Relaxed structures from a DFT study of the etch step (*N)2(*NH)Si(OH) + HCl(g) → (*N)2(*NH)SiCl + H2O(g) (HCl replacing OH) on β-Si3N4(0001) with 6.0 NH2 and 6.0 NH per nm²

They can include metastable forms, forms that only their symmetry keeps from distorting, and reference structures, such as a clean host or a free molecule. Many lattices were held, and may come from another functional. Learned potentials proposed many of the starting structures, and made any amorphous part.

A slab (1 Cl, 45 H, 68 N, 1 O and 45 Si atoms), relaxed in r2SCAN+rVV10 with the first 60 atoms held:
160
Lattice="13.1581 0 0 -6.5791 11.3953 0 0 0 25" pbc="T T F"
H 10.907 0.976 6
H 6.859 1.361 6
H 1.971 1.461 6
H 4.328 4.775 6
H 0.28 5.159 6
H 8.55 5.26 6
H -2.251 8.573 6
H 6.859 8.958 6
H 1.971 9.058 6
H 4.546 1.866 6.36
H -0.657 2.727 6.36
H 9.269 3.005 6.359
H -2.033 5.664 6.36
H 5.922 6.525 6.36
H 2.689 6.803 6.359
H 4.546 9.463 6.36
H -0.657 10.323 6.36
H -3.89 10.602 6.359
N 8.772 0 7.197
Si 10.487 0.212 7.197
Si 7.731 1.379 7.197
Si 1.52 2.207 7.197
N -0.203 2.392 7.197
N 4.609 2.426 7.197
N 8.752 2.779 7.197
N 2.193 3.798 7.197
Si 3.908 4.011 7.197
Si 1.152 5.177 7.197
Si 8.099 6.006 7.197
N -1.97 6.225 7.197
N 6.376 6.191 7.197
N 2.173 6.577 7.197
N -4.386 7.597 7.197
Si -2.672 7.809 7.197
Si 7.731 8.975 7.197
Si 1.52 9.804 7.197
N -0.203 9.989 7.197
N 4.609 10.023 7.197
N -4.406 10.375 7.197
N 4.386 0 8.649
N 10.985 1.02 8.649
N 1.97 1.372 8.649
N 6.783 1.406 8.649
Si 5.059 1.591 8.649
Si -1.152 2.42 8.649
Si 9.251 3.586 8.649
N -2.193 3.799 8.649
N 4.406 4.818 8.649
N 0.203 5.205 8.649
N 8.549 5.171 8.649
Si -1.52 5.389 8.649
Si 5.427 6.218 8.649
Si 2.672 7.384 8.649
N 4.386 7.597 8.649
N -2.173 8.617 8.649
N 1.97 8.969 8.649
N 6.782 9.003 8.649
Si 5.059 9.188 8.649
Si -1.152 10.017 8.649
Si -3.908 11.183 8.649
Si 10.491 0.197 10.1
Si 7.738 1.388 10.107
Si 1.507 2.212 10.096
N -0.217 2.386 10.095
N 4.616 2.413 10.098
N 8.758 2.792 10.09
N 2.192 3.8 10.125
Si 3.914 4 10.101
Si 1.16 5.193 10.1
Si 8.083 6.007 10.101
N -1.963 6.213 10.09
N 6.358 6.189 10.095
N 2.181 6.593 10.096
N -4.387 7.598 10.128
Si -2.667 7.797 10.099
Si 7.735 8.985 10.102
Si 1.506 9.806 10.102
N -0.221 9.987 10.097
N 4.618 10.009 10.094
N -4.403 10.392 10.096
N 2.193 11.394 10.121
Si -1.175 2.399 11.549
Si 9.248 3.604 11.546
Si -1.505 5.38 11.545
N 4.387 0.002 11.645
N 10.985 0.997 11.553
N 1.961 1.381 11.563
N 6.803 1.416 11.564
Si 5.088 1.586 11.556
N -2.19 3.795 11.63
N 4.403 4.805 11.554
N 0.214 5.224 11.551
N 8.532 5.178 11.553
Si 5.412 6.209 11.557
Si 2.663 7.407 11.559
N -2.175 8.6 11.557
N 1.946 8.977 11.558
N 6.793 9.004 11.554
Si 5.073 9.186 11.559
Si -1.165 10.006 11.556
Si -3.907 11.194 11.555
N 4.382 7.599 11.65
N -0.167 2.415 12.934
N 4.552 2.458 12.924
N 8.764 2.741 12.925
N -2.026 6.236 12.925
N 6.415 6.209 12.941
N 2.162 6.537 12.943
N -0.168 10.002 12.944
N 4.565 10.057 12.937
N -4.416 10.312 12.917
Si 10.466 0.229 13.024
Si 7.737 1.387 13.048
Si 1.515 2.259 12.971
Si 3.898 4.031 13.018
Si 1.132 5.179 13.018
Si 8.11 5.997 13.021
Si -2.695 7.805 13.001
Si 7.715 8.956 13.022
Si 1.532 9.812 13.024
N 2.189 3.816 13.148
N 8.761 0.001 13.156
N 8.765 7.592 13.182
H 9.509 2.715 13.622
H -0.523 3.064 13.637
H -2.451 5.602 13.603
H 2.913 6.495 13.633
H 6.078 6.889 13.625
H 4.169 9.425 13.634
H 4.438 1.862 13.735
H -3.84 10.484 13.731
H -0.596 10.528 13.702
N 10.891 1.132 14.426
N 4.32 4.911 14.437
N 0.141 5.071 14.422
N 8.676 5.176 14.431
N 6.723 8.89 14.431
N 2.087 8.995 14.437
N 6.918 1.558 14.538
N -2.164 8.588 14.479
H 6.366 2.404 14.615
H 8.387 4.217 14.577
H 5.294 5.135 14.587
H -0.546 5.79 14.592
H 1.789 8.043 14.596
H -1.151 8.559 14.569
H 6.086 9.662 14.578
H 11.864 1.267 14.658
Cl 1.932 1.342 14.837
H 6.395 0.802 14.968
H -2.132 10.252 15.135
H 10.329 0.944 15.246
H 3.872 4.589 15.286
H 0.609 4.778 15.27
H 8.602 5.714 15.285
H -2.568 8.098 15.273
H 7.228 8.673 15.281
H 2.061 9.546 15.284
H 3.951 0.279 15.528
O -1.838 11.122 15.504

A slab (1 Cl, 45 H, 68 N, 1 O and 45 Si atoms), relaxed in r2SCAN+rVV10 with the first 60 atoms held:
160
Lattice="13.1581 0 0 -6.5791 11.3953 0 0 0 25" pbc="T T F"
H 10.907 0.976 6
H 6.859 1.361 6
H 1.971 1.461 6
H 4.328 4.775 6
H 0.28 5.159 6
H 8.55 5.26 6
H -2.251 8.573 6
H 6.859 8.958 6
H 1.971 9.058 6
H 4.546 1.866 6.36
H -0.657 2.727 6.36
H 9.269 3.005 6.359
H -2.033 5.664 6.36
H 5.922 6.525 6.36
H 2.689 6.803 6.359
H 4.546 9.463 6.36
H -0.657 10.323 6.36
H -3.89 10.602 6.359
N 8.772 0 7.197
Si 10.487 0.212 7.197
Si 7.731 1.379 7.197
Si 1.52 2.207 7.197
N -0.203 2.392 7.197
N 4.609 2.426 7.197
N 8.752 2.779 7.197
N 2.193 3.798 7.197
Si 3.908 4.011 7.197
Si 1.152 5.177 7.197
Si 8.099 6.006 7.197
N -1.97 6.225 7.197
N 6.376 6.191 7.197
N 2.173 6.577 7.197
N -4.386 7.597 7.197
Si -2.672 7.809 7.197
Si 7.731 8.975 7.197
Si 1.52 9.804 7.197
N -0.203 9.989 7.197
N 4.609 10.023 7.197
N -4.406 10.375 7.197
N 4.386 0 8.649
N 10.985 1.02 8.649
N 1.97 1.372 8.649
N 6.783 1.406 8.649
Si 5.059 1.591 8.649
Si -1.152 2.42 8.649
Si 9.251 3.586 8.649
N -2.193 3.799 8.649
N 4.406 4.818 8.649
N 0.203 5.205 8.649
N 8.549 5.171 8.649
Si -1.52 5.389 8.649
Si 5.427 6.218 8.649
Si 2.672 7.384 8.649
N 4.386 7.597 8.649
N -2.173 8.617 8.649
N 1.97 8.969 8.649
N 6.782 9.003 8.649
Si 5.059 9.188 8.649
Si -1.152 10.017 8.649
Si -3.908 11.183 8.649
N 8.773 0 10.13
Si 10.494 0.2 10.102
Si 7.74 1.391 10.102
Si 1.503 2.212 10.088
N -0.221 2.393 10.094
N 4.617 2.413 10.095
N 8.758 2.796 10.096
N 2.192 3.799 10.127
Si 3.913 4 10.103
Si 1.159 5.191 10.103
Si 8.084 6.006 10.102
N -1.961 6.213 10.096
N 6.359 6.191 10.096
N 2.182 6.591 10.095
N 8.771 7.597 10.131
Si -2.666 7.797 10.1
Si 7.737 8.986 10.103
Si 1.508 9.804 10.102
N -0.217 9.988 10.093
N 4.619 10.01 10.094
N -4.393 10.384 10.096
N 1.95 1.37 11.532
Si -3.903 11.199 11.548
N 4.39 0 11.647
N 10.989 1.003 11.556
N 6.797 1.418 11.555
Si 5.079 1.588 11.554
Si -1.168 2.409 11.555
Si 9.244 3.607 11.558
N -2.194 3.801 11.648
N 4.41 4.8 11.559
N 0.217 5.217 11.557
N 8.533 5.182 11.558
Si -1.501 5.386 11.558
Si 5.415 6.205 11.559
Si 2.668 7.399 11.559
N 4.388 7.598 11.647
N -2.173 8.606 11.554
N 1.954 8.973 11.556
N 6.799 9.036 11.562
Si 5.074 9.187 11.559
Si -1.158 10.004 11.554
N -0.158 2.417 12.935
N 4.561 2.454 12.932
N 8.749 2.732 12.939
N 6.423 6.223 12.938
N -2.008 6.255 12.94
N 2.172 6.521 12.939
N -0.155 10.018 12.935
N 4.56 10.053 12.938
Si 10.475 0.231 13.023
Si 7.724 1.367 13.021
Si 1.531 2.229 12.967
Si 3.898 4.028 13.028
Si 1.141 5.161 13.028
Si 8.118 6.02 13.02
Si -2.675 7.822 13.016
Si 7.72 8.973 13.029
Si 1.54 9.806 13.02
N -4.394 10.358 12.98
N 8.77 0.003 13.18
N 2.192 3.791 13.164
N -4.383 7.615 13.174
H 9.508 2.684 13.622
H -0.483 3.108 13.614
H -2.414 5.623 13.632
H 2.922 6.479 13.631
H 6.074 6.887 13.63
H 4.14 9.419 13.621
H -3.572 10.179 13.57
H -0.494 10.7 13.615
H 4.252 1.824 13.667
H 1.923 0.364 14.088
O 2.015 1.334 14.283
N 10.91 1.139 14.423
N 6.724 1.297 14.429
N 4.315 4.914 14.441
N 0.16 5.057 14.434
N 8.687 5.194 14.425
N -2.249 8.748 14.41
N 6.718 8.903 14.428
N 2.103 8.975 14.423
H 11.886 1.352 14.575
H 6.109 2.079 14.613
H 8.379 4.241 14.558
H 5.291 5.122 14.602
H -0.497 5.795 14.64
H 1.797 8.023 14.567
H -1.269 8.958 14.551
H 6.044 9.646 14.554
H 10.459 0.845 15.279
H 7.214 1.023 15.271
H 3.856 4.581 15.282
H 0.628 4.711 15.264
H 8.622 5.726 15.283
H -2.691 8.449 15.27
H 7.213 8.708 15.289
H 2.069 9.51 15.281
H 2.116 2.077 15.65
Cl 2.21 2.857 16.75

A slab (1 Cl, 45 H, 68 N, 1 O and 45 Si atoms), relaxed in r2SCAN+rVV10 with the first 60 atoms held:
160
Lattice="13.1581 0 0 -6.5791 11.3953 0 0 0 25" pbc="T T F"
H 10.907 0.976 6
H 6.859 1.361 6
H 1.971 1.461 6
H 4.328 4.775 6
H 0.28 5.159 6
H 8.55 5.26 6
H -2.251 8.573 6
H 6.859 8.958 6
H 1.971 9.058 6
H 4.546 1.866 6.36
H -0.657 2.727 6.36
H 9.269 3.005 6.359
H -2.033 5.664 6.36
H 5.922 6.525 6.36
H 2.689 6.803 6.359
H 4.546 9.463 6.36
H -0.657 10.323 6.36
H -3.89 10.602 6.359
N 8.772 0 7.197
Si 10.487 0.212 7.197
Si 7.731 1.379 7.197
Si 1.52 2.207 7.197
N -0.203 2.392 7.197
N 4.609 2.426 7.197
N 8.752 2.779 7.197
N 2.193 3.798 7.197
Si 3.908 4.011 7.197
Si 1.152 5.177 7.197
Si 8.099 6.006 7.197
N -1.97 6.225 7.197
N 6.376 6.191 7.197
N 2.173 6.577 7.197
N -4.386 7.597 7.197
Si -2.672 7.809 7.197
Si 7.731 8.975 7.197
Si 1.52 9.804 7.197
N -0.203 9.989 7.197
N 4.609 10.023 7.197
N -4.406 10.375 7.197
N 4.386 0 8.649
N 10.985 1.02 8.649
N 1.97 1.372 8.649
N 6.783 1.406 8.649
Si 5.059 1.591 8.649
Si -1.152 2.42 8.649
Si 9.251 3.586 8.649
N -2.193 3.799 8.649
N 4.406 4.818 8.649
N 0.203 5.205 8.649
N 8.549 5.171 8.649
Si -1.52 5.389 8.649
Si 5.427 6.218 8.649
Si 2.672 7.384 8.649
N 4.386 7.597 8.649
N -2.173 8.617 8.649
N 1.97 8.969 8.649
N 6.782 9.003 8.649
Si 5.059 9.188 8.649
Si -1.152 10.017 8.649
Si -3.908 11.183 8.649
N 8.772 0.001 10.13
Si 10.493 0.201 10.103
Si 7.74 1.392 10.102
Si 1.503 2.212 10.088
N -0.22 2.392 10.094
N 4.617 2.414 10.095
N 8.758 2.796 10.096
N 2.192 3.799 10.13
Si 3.914 4 10.104
Si 1.158 5.192 10.104
Si 8.083 6.006 10.102
N -1.96 6.213 10.095
N 6.358 6.19 10.096
N 2.183 6.591 10.095
N 8.77 7.597 10.13
Si -2.666 7.796 10.1
Si 7.736 8.985 10.102
Si 1.509 9.805 10.102
N -0.217 9.988 10.092
N 4.619 10.01 10.094
N -4.393 10.383 10.095
N 1.953 1.37 11.532
Si -3.901 11.198 11.544
N 4.391 0 11.646
N 10.988 1.003 11.556
N 6.796 1.42 11.555
Si 5.079 1.589 11.554
Si -1.168 2.408 11.556
Si 9.244 3.607 11.559
N -2.194 3.8 11.648
N 4.408 4.798 11.561
N 0.219 5.216 11.558
N 8.532 5.182 11.558
Si -1.499 5.386 11.558
Si 5.414 6.206 11.56
Si 2.667 7.399 11.559
N 4.387 7.598 11.648
N -2.175 8.608 11.552
N 1.954 8.973 11.555
N 6.799 9.036 11.561
Si 5.073 9.188 11.559
Si -1.156 10.004 11.553
N -0.157 2.411 12.935
N 4.555 2.451 12.933
N 8.749 2.732 12.94
N 6.423 6.225 12.939
N -2.013 6.257 12.935
N 2.169 6.519 12.936
N -0.154 10.017 12.935
N 4.563 10.055 12.939
Si 10.479 0.234 13.028
Si 7.726 1.366 13.019
Si 1.531 2.227 12.967
Si 3.894 4.026 13.029
Si 1.136 5.162 13.035
Si 8.118 6.021 13.02
Si -2.677 7.823 13.014
Si 7.718 8.974 13.029
Si 1.542 9.806 13.02
N -4.392 10.358 12.977
N 8.771 0.002 13.178
N 2.188 3.79 13.182
N -4.385 7.617 13.173
H 9.511 2.679 13.619
H -0.498 3.078 13.629
H -2.416 5.625 13.629
H 2.912 6.493 13.634
H 6.076 6.894 13.627
H 4.151 9.422 13.626
H -3.569 10.174 13.566
H -0.494 10.697 13.616
H 4.243 1.821 13.666
H 1.915 0.338 14.025
O 2.008 1.304 14.274
N 10.895 1.141 14.431
N 6.722 1.297 14.426
N 4.326 4.916 14.436
N 0.152 5.08 14.432
N 8.688 5.197 14.423
N -2.25 8.749 14.408
N 6.72 8.91 14.43
N 2.101 8.975 14.423
H -1.27 8.958 14.549
H 11.86 1.358 14.64
H 6.108 2.081 14.601
H 8.391 4.24 14.559
H 5.301 5.129 14.592
H -0.523 5.798 14.64
H 1.781 8.028 14.577
H 6.052 9.658 14.561
H 10.403 0.875 15.273
H 7.215 1.033 15.271
H 0.504 4.605 15.252
H 3.858 4.629 15.287
H 8.639 5.727 15.284
H -2.693 8.453 15.268
H 7.218 8.715 15.289
H 2.084 9.515 15.278
H 1.311 1.716 15.529
Cl 0.615 2.202 16.61

A slab (1 Cl, 43 H, 68 N and 45 Si atoms), relaxed in r2SCAN+rVV10 with the first 60 atoms held:
157
Lattice="13.1581 0 0 -6.5791 11.3953 0 0 0 25" pbc="T T F"
H 10.907 0.976 6
H 6.859 1.361 6
H 1.971 1.461 6
H 4.328 4.775 6
H 0.28 5.159 6
H 8.55 5.26 6
H -2.251 8.573 6
H 6.859 8.958 6
H 1.971 9.058 6
H 4.546 1.866 6.36
H -0.657 2.727 6.36
H 9.269 3.005 6.359
H -2.033 5.664 6.36
H 5.922 6.525 6.36
H 2.689 6.803 6.359
H 4.546 9.463 6.36
H -0.657 10.323 6.36
H -3.89 10.602 6.359
N 8.772 0 7.197
Si 10.487 0.212 7.197
Si 7.731 1.379 7.197
Si 1.52 2.207 7.197
N -0.203 2.392 7.197
N 4.609 2.426 7.197
N 8.752 2.779 7.197
N 2.193 3.798 7.197
Si 3.908 4.011 7.197
Si 1.152 5.177 7.197
Si 8.099 6.006 7.197
N -1.97 6.225 7.197
N 6.376 6.191 7.197
N 2.173 6.577 7.197
N -4.386 7.597 7.197
Si -2.672 7.809 7.197
Si 7.731 8.975 7.197
Si 1.52 9.804 7.197
N -0.203 9.989 7.197
N 4.609 10.023 7.197
N -4.406 10.375 7.197
N 4.386 0 8.649
N 10.985 1.02 8.649
N 1.97 1.372 8.649
N 6.783 1.406 8.649
Si 5.059 1.591 8.649
Si -1.152 2.42 8.649
Si 9.251 3.586 8.649
N -2.193 3.799 8.649
N 4.406 4.818 8.649
N 0.203 5.205 8.649
N 8.549 5.171 8.649
Si -1.52 5.389 8.649
Si 5.427 6.218 8.649
Si 2.672 7.384 8.649
N 4.386 7.597 8.649
N -2.173 8.617 8.649
N 1.97 8.969 8.649
N 6.782 9.003 8.649
Si 5.059 9.188 8.649
Si -1.152 10.017 8.649
Si -3.908 11.183 8.649
N 8.773 -0.001 10.129
Si 10.493 0.198 10.101
Si 7.74 1.389 10.101
Si 1.508 2.211 10.098
N -0.218 2.387 10.097
N 4.615 2.413 10.095
N 8.761 2.791 10.094
N 2.192 3.8 10.126
Si 3.913 4.001 10.1
Si 1.158 5.192 10.101
Si 8.086 6.007 10.102
N -1.964 6.211 10.093
N 6.36 6.189 10.094
N 2.181 6.591 10.095
N -4.385 7.597 10.129
Si -2.665 7.797 10.102
Si 7.737 8.985 10.102
Si 1.505 9.805 10.102
N -0.22 9.99 10.095
N 4.618 10.01 10.094
N -4.404 10.392 10.093
N 4.386 0.001 11.647
N 10.989 1 11.557
N 1.961 1.38 11.562
N 6.796 1.417 11.555
Si 5.077 1.584 11.552
Si -1.17 2.405 11.554
Si 9.246 3.603 11.555
N -2.192 3.798 11.647
N 4.41 4.803 11.553
N 0.212 5.22 11.552
N 8.531 5.174 11.555
Si -1.507 5.388 11.556
Si 5.417 6.208 11.556
Si 2.666 7.403 11.556
N 4.385 7.596 11.646
N -2.169 8.599 11.555
N 1.951 8.975 11.555
N 6.792 9.004 11.551
Si 5.076 9.182 11.555
Si -1.165 10.003 11.557
Si -3.911 11.189 11.557
N -0.164 2.416 12.943
N 4.565 2.459 12.929
N 8.754 2.726 12.935
N 6.418 6.211 12.941
N -2.016 6.255 12.936
N 2.167 6.533 12.939
N -0.158 10.015 12.937
N 4.562 10.049 12.933
N -4.415 10.311 12.917
Si 10.477 0.224 13.022
Si 7.726 1.364 13.017
Si 1.521 2.248 12.981
Si 3.9 4.031 13.016
Si 1.137 5.175 13.015
Si 8.115 6.004 13.021
Si -2.686 7.829 13.022
Si 7.719 8.957 13.018
Si 1.536 9.806 13.02
N 2.192 3.811 13.143
N 8.771 0 13.183
N 8.768 7.593 13.18
H 9.51 2.684 13.619
H -0.505 3.091 13.631
H -2.427 5.623 13.624
H 2.917 6.491 13.629
H 6.083 6.895 13.621
H 4.167 9.414 13.628
H -0.514 10.669 13.633
H 4.308 1.836 13.688
H -3.747 10.372 13.681
N 10.917 1.122 14.431
N 6.732 1.313 14.434
N 4.32 4.914 14.434
N 0.148 5.071 14.422
N 8.679 5.171 14.425
N -2.241 8.716 14.433
N 6.717 8.885 14.424
N 2.093 8.978 14.429
H 11.901 1.29 14.595
H 6.139 2.112 14.614
H 8.367 4.22 14.563
H 5.295 5.137 14.581
H -0.519 5.809 14.599
H 1.773 8.031 14.58
H -1.26 8.897 14.591
H 6.091 9.668 14.565
Cl 2.017 1.323 14.804
H 10.459 0.809 15.277
H 7.235 1.05 15.272
H 3.875 4.587 15.282
H 0.621 4.773 15.265
H 8.621 5.708 15.281
H -2.707 8.426 15.282
H 7.235 8.691 15.272
H 2.059 9.522 15.281
